Relaxed structures from a DFT study of gaseous c-C4H6F2; name: 1,1-difluorocyclobutane

They can include metastable forms and fragments. An ion may have rearranged or come apart. Learned potentials proposed many of the starting structures.

The neutral form of the molecule with SMILES FC1(F)CCC1 (4 C, 2 F and 6 H atoms, singlet), relaxed in ωB97X-D3(BJ):
12
pbc="F F F"
F 1.517 1.224 -0.631
C 1.012 0.137 0.029
F 2.075 -0.507 0.581
C 0.076 -0.691 -0.851
C -1.112 0.009 -0.137
C -0.138 0.509 0.964
H 0.151 -1.75 -0.603
H 0.189 -0.547 -1.925
H -1.923 -0.637 0.194
H -1.524 0.828 -0.727
H -0.186 1.556 1.259
H -0.137 -0.132 1.846

The cation of the molecule with SMILES FC1(F)CCC1 (4 C, 2 F and 6 H atoms, charge +1, doublet), relaxed in ωB97X-D3(BJ):
12
pbc="F F F"
F 1.725 1.339 -0.019
C 1.134 0.236 0.3
F 1.715 -0.355 1.291
C 0.414 -0.584 -0.761
C -1.076 -0.302 -0.368
C -0.675 0.593 0.756
H 0.692 -1.631 -0.64
H 0.673 -0.185 -1.743
H -1.592 -1.206 -0.052
H -1.62 0.2 -1.164
H -0.697 1.673 0.621
H -0.693 0.221 1.779

The neutral form of the molecule with SMILES F[C]1CCC1 (4 C, 1 F and 6 H atoms, doublet), relaxed in ωB97X-D3(BJ):
11
pbc="F F F"
F 0.154 -0.929 2.169
C 0.185 -0.722 0.841
C -1.029 -0.424 0.01
C -0.063 0.384 -0.909
C 1.058 0.298 0.171
H -1.563 -1.266 -0.436
H -1.749 0.214 0.536
H 0.193 -0.151 -1.823
H -0.392 1.391 -1.159
H 2.052 -0.014 -0.158
H 1.154 1.219 0.76

The cation of the molecule with SMILES F[C]1CCC1 (4 C, 1 F and 6 H atoms, charge +1, singlet), relaxed in ωB97X-D3(BJ):
11
pbc="F F F"
F -0.033 -0.36 2.025
C 0.135 -0.558 0.771
C -0.99 -0.655 -0.123
C -0.213 0.715 -0.472
C 1.188 0.108 0.048
H -0.886 -1.328 -0.969
H -1.979 -0.629 0.325
H -0.176 0.851 -1.549
H -0.559 1.579 0.086
H 1.643 -0.443 -0.77
H 1.872 0.719 0.628

The anion of the molecule with SMILES F[C]1CCC1 (4 C, 1 F and 6 H atoms, charge -1, singlet), relaxed in ωB97X-D3(BJ):
11
pbc="F F F"
F 0.172 -0.954 2.132
C 0.29 -0.981 0.663
C -0.985 -0.404 0.026
C -0.05 0.349 -0.95
C 1.01 0.287 0.174
H -1.748 -1.08 -0.382
H -1.481 0.336 0.686
H 0.229 -0.274 -1.803
H -0.364 1.334 -1.31
H 2.074 0.243 -0.097
H 0.853 1.144 0.86

The neutral form of the molecule with SMILES FC1(F)[CH]CC1 (4 C, 2 F and 5 H atoms, doublet), relaxed in ωB97X-D3(BJ):
11
pbc="F F F"
F 2.001 -0.537 0.62
C 0.97 -0.297 -0.247
F 1.524 -0.344 -1.497
C -0.25 -1.131 -0.048
C -1.105 0.063 0.257
C 0.149 0.969 0.055
H -0.425 -2.197 -0.11
H -1.921 0.242 -0.451
H -1.528 0.083 1.267
H 0.49 1.495 0.946
H 0.095 1.653 -0.791

The cation of the molecule with SMILES FC1(F)[CH]CC1 (4 C, 2 F and 5 H atoms, charge +1, singlet), relaxed in ωB97X-D3(BJ):
11
pbc="F F F"
F -2.292 -1.322 -0.182
C -1.364 -0.482 -0.367
F -1.633 0.374 -1.267
C -0.173 -0.503 0.342
C 1.113 0.016 -0.414
C 0.539 0.884 0.585
H -0.074 -1.287 1.08
H 0.972 0.242 -1.464
H 1.971 -0.598 -0.169
H 0.97 0.921 1.579
H -0.029 1.753 0.277

The anion of the molecule with SMILES FC1(F)[CH]CC1 (4 C, 2 F and 5 H atoms, charge -1, singlet), relaxed in ωB97X-D3(BJ):
11
pbc="F F F"
F 1.893 -0.568 0.774
C 0.889 -0.336 -0.289
F 1.794 -0.318 -1.389
C -0.307 -1.109 -0.316
C -1.118 0.046 0.262
C 0.121 0.95 -0.01
H -0.395 -2.164 -0.066
H -2.037 0.355 -0.265
H -1.36 0.018 1.342
H 0.495 1.526 0.842
H 0.025 1.599 -0.886
